Relaxed surfaces of Pr2O3 (Ia-3)

Miller indices refer to the conventional cell with roughly a = 11.2 Å. A slab's termination, or an adsorbate's site, needn't be the most stable one. Unless it was free, the lattice is the bulk crystal's, which may come from another functional.

A (111) slab (96 O and 64 Pr atoms), relaxed in r2SCAN:
160
Lattice="15.9292 0 0 7.9646 13.7951 0 0 0 27.5033" pbc="T T F"
O 15.927 2.232 7.874
O 9.899 12.681 7.874
O 21.962 12.677 7.874
O 4.066 2.095 8.2
O 12.082 2.474 8.2
O 7.746 9.226 8.2
O 7.783 2.361 8.375
O 13.781 5.538 8.38
O 9.993 5.56 8.375
O 6.118 5.875 8.375
O 20.172 9.165 8.38
O 13.835 12.887 8.38
Pr 0 0 8.609
Pr 9.965 3.207 8.726
Pr 5.76 3.562 8.726
Pr 8.169 7.026 8.726
Pr 12.294 0.185 8.772
Pr 1.978 3.056 8.772
Pr 9.622 10.554 8.772
Pr 7.867 0.077 8.975
Pr 14.172 3.308 8.953
Pr 11.929 6.775 8.975
Pr 4.098 6.943 8.975
Pr 21.908 10.619 8.953
Pr 11.708 13.663 8.953
Pr 15.615 6.714 9.216
Pr 18.236 10.166 9.216
Pr 13.936 10.71 9.216
O 17.726 7.819 9.399
O 13.838 8.329 9.399
O 16.224 11.441 9.399
O 10.078 0.825 9.642
O 3.64 4.655 9.642
O 10.176 8.316 9.642
O 16.293 4.544 9.792
O 11.718 11.208 9.792
O 19.777 11.838 9.792
O 14.031 0.984 9.991
O 1.801 1.152 9.991
O 8.062 11.659 9.991
O 6.123 3.439 11.027
O 9.89 3.583 11.027
O 7.881 6.773 11.027
O 7.632 0.06 11.27
O 12.061 6.579 11.27
O 4.201 7.156 11.27
O 13.793 3.724 11.394
O 21.737 10.083 11.394
O 12.258 13.784 11.394
O 15.654 6.944 11.531
O 18.018 10.085 11.531
O 14.116 10.561 11.531
Pr 9.729 1.281 11.924
Pr 4.209 4.729 11.924
Pr 17.902 7.716 11.946
Pr 9.955 7.785 11.924
Pr 13.661 8.229 11.946
Pr 16.225 11.645 11.946
Pr 15.908 4.539 12.132
Pr 7.965 4.598 12.12
Pr 11.907 11.544 12.132
Pr 19.973 11.507 12.132
Pr 2.219 0.985 12.295
Pr 5.927 1.427 12.312
Pr 13.967 1.429 12.295
Pr 11.73 4.42 12.312
Pr 6.237 7.948 12.312
Pr 7.708 11.381 12.295
O 16.158 2.252 12.715
O 9.801 12.471 12.715
O 21.829 12.867 12.715
O 11.732 2.053 12.948
O 3.876 2.608 12.948
O 18.063 5.479 12.872
O 8.286 9.134 12.948
O 11.642 9.208 12.872
O 18.082 12.904 12.872
O 8.049 2.444 13.227
O 6.056 5.603 13.227
O 9.788 5.749 13.227
O 14.105 8.046 14.277
O 17.837 8.192 14.277
O 15.845 11.351 14.277
O 5.811 0.891 14.631
O 12.251 4.587 14.631
O 15.608 4.661 14.555
O 5.831 8.316 14.631
O 20.018 11.187 14.555
O 12.162 11.743 14.555
O 2.065 0.928 14.788
O 14.093 1.324 14.788
O 7.736 11.543 14.788
Pr 16.185 2.414 15.209
Pr 17.657 5.847 15.191
Pr 12.164 9.375 15.191
Pr 9.927 12.366 15.209
Pr 17.966 12.368 15.191
Pr 21.675 12.81 15.209
Pr 3.92 2.288 15.371
Pr 11.987 2.251 15.371
Pr 15.929 9.197 15.384
Pr 7.986 9.256 15.371
Pr 7.669 2.15 15.558
Pr 10.233 5.566 15.558
Pr 13.939 6.01 15.579
Pr 5.992 6.079 15.558
Pr 19.684 9.066 15.579
Pr 14.164 12.514 15.579
O 9.778 3.234 15.972
O 5.876 3.71 15.972
O 8.239 6.851 15.972
O 11.636 0.011 16.109
O 2.156 3.712 16.109
O 10.101 10.072 16.109
O 19.693 6.64 16.233
O 11.833 7.216 16.233
O 16.262 13.735 16.233
O 16.013 7.022 16.477
O 14.004 10.212 16.477
O 17.771 10.356 16.477
O 15.832 2.136 17.513
O 22.092 12.643 17.513
O 9.863 12.811 17.513
O 4.117 1.957 17.711
O 12.176 2.587 17.711
O 7.601 9.251 17.711
O 13.718 5.48 17.861
O 20.254 9.14 17.861
O 13.816 12.97 17.861
O 7.67 2.354 18.105
O 10.056 5.466 18.105
O 6.168 5.976 18.105
Pr 9.958 3.085 18.288
Pr 5.657 3.629 18.288
Pr 8.279 7.081 18.288
Pr 19.796 6.852 18.528
Pr 11.965 7.02 18.528
Pr 16.027 13.718 18.528
Pr 12.186 0.132 18.55
Pr 1.986 3.176 18.55
Pr 9.722 10.487 18.55
Pr 14.272 3.241 18.732
Pr 21.916 10.739 18.732
Pr 11.6 13.61 18.732
Pr 15.725 6.769 18.778
Pr 18.134 10.233 18.778
Pr 13.929 10.588 18.778
Pr 0 0 18.894
O 10.059 0.908 19.123
O 3.722 4.63 19.123
O 17.776 7.92 19.128
O 13.9 8.235 19.128
O 10.113 8.257 19.123
O 16.111 11.434 19.128
O 16.148 4.569 19.303
O 11.812 11.321 19.303
O 19.828 11.7 19.303
O 1.932 1.118 19.63
O 13.995 1.114 19.63
O 7.967 11.563 19.63

A (110) slab (48 O and 32 Pr atoms), relaxed in r2SCAN with the first 33 atoms held:
80
Lattice="9.7546 0 0 -3.2515 9.1967 0 0 0 30.0574" pbc="T T F"
O 7.281 6.587 11.983
Pr 1.626 2.299 12.08
Pr 4.877 6.898 12.08
O 2.473 7.208 12.177
O 8.976 2.06 12.301
Pr -1.428 4.459 12.322
O 2.36 0.009 12.397
Pr 1.823 5.608 13.829
O 5.611 0.87 13.92
O 5.611 8.318 13.905
O 4.301 5.533 14.002
Pr 4.68 3.169 14.071
O 7.034 3.601 14.14
Pr -1.823 7.768 14.071
O 2.202 3.281 14.222
O -0.531 5.764 14.237
Pr 7.931 1.289 14.313
O -0.778 9.125 15.745
O 2.202 6.85 15.841
Pr 4.68 7.037 15.82
O -0.531 2.435 15.965
Pr 4.877 0 16.062
Pr -1.626 4.598 16.062
O 7.034 6.761 16.159
Pr 1.823 2.16 16.304
O 4.301 2.346 16.283
O 7.281 0.072 16.38
Pr -1.428 7.908 17.811
O 7.034 3.433 17.887
O 4.301 5.915 17.902
O -0.531 5.596 17.984
Pr 8.326 1.429 18.053
Pr 1.823 6.027 18.053
O 8.748 2.227 7.946
O 5.779 4.539 7.882
Pr 1.309 2.456 8.017
O 2.887 7.295 8.124
O 3.614 1.986 8.231
Pr 8.054 4.549 8.235
Pr 1.586 9.155 8.268
Pr 5.112 6.673 8.404
O -2.207 6.838 8.455
O 0.789 4.526 8.565
Pr 4.984 3.277 9.693
O 1.008 1.332 9.949
O 0.54 8.048 9.908
O 5.912 0.976 9.964
Pr 1.849 6.028 10.005
Pr 8.296 1.395 10.078
O 7.361 3.689 10.246
O 4.169 5.483 10.209
O 5.467 8.249 10.197
Pr -1.856 8.152 10.313
O 4.03 2.534 11.848
O 0.9 4.604 11.764
Pr 4.66 0.146 11.879
O 2.216 3.677 18.101
O 0.888 0.891 18.209
O 0.906 8.355 18.231
Pr 4.658 3.597 18.253
Pr 7.945 4.698 19.794
O -2.491 7.096 19.786
O 4.187 9.151 19.768
O 4.024 2.04 19.991
Pr 1.568 2.334 20.14
O -0.81 2.583 20.128
Pr 4.867 6.872 20.087
O 2.441 6.647 20.283
O 5.615 4.58 20.398
Pr 1.796 9.077 20.393
O 0.977 0.754 21.672
Pr 8.332 0.873 21.711
O 2.451 3.837 21.843
O -0.792 5.469 21.768
Pr 4.67 3.159 21.865
Pr -1.859 7.741 21.905
O 0.512 8.074 22.005
O 6.067 1.382 22.07
Pr 1.333 5.892 22.131
O 5.507 7.801 22.136
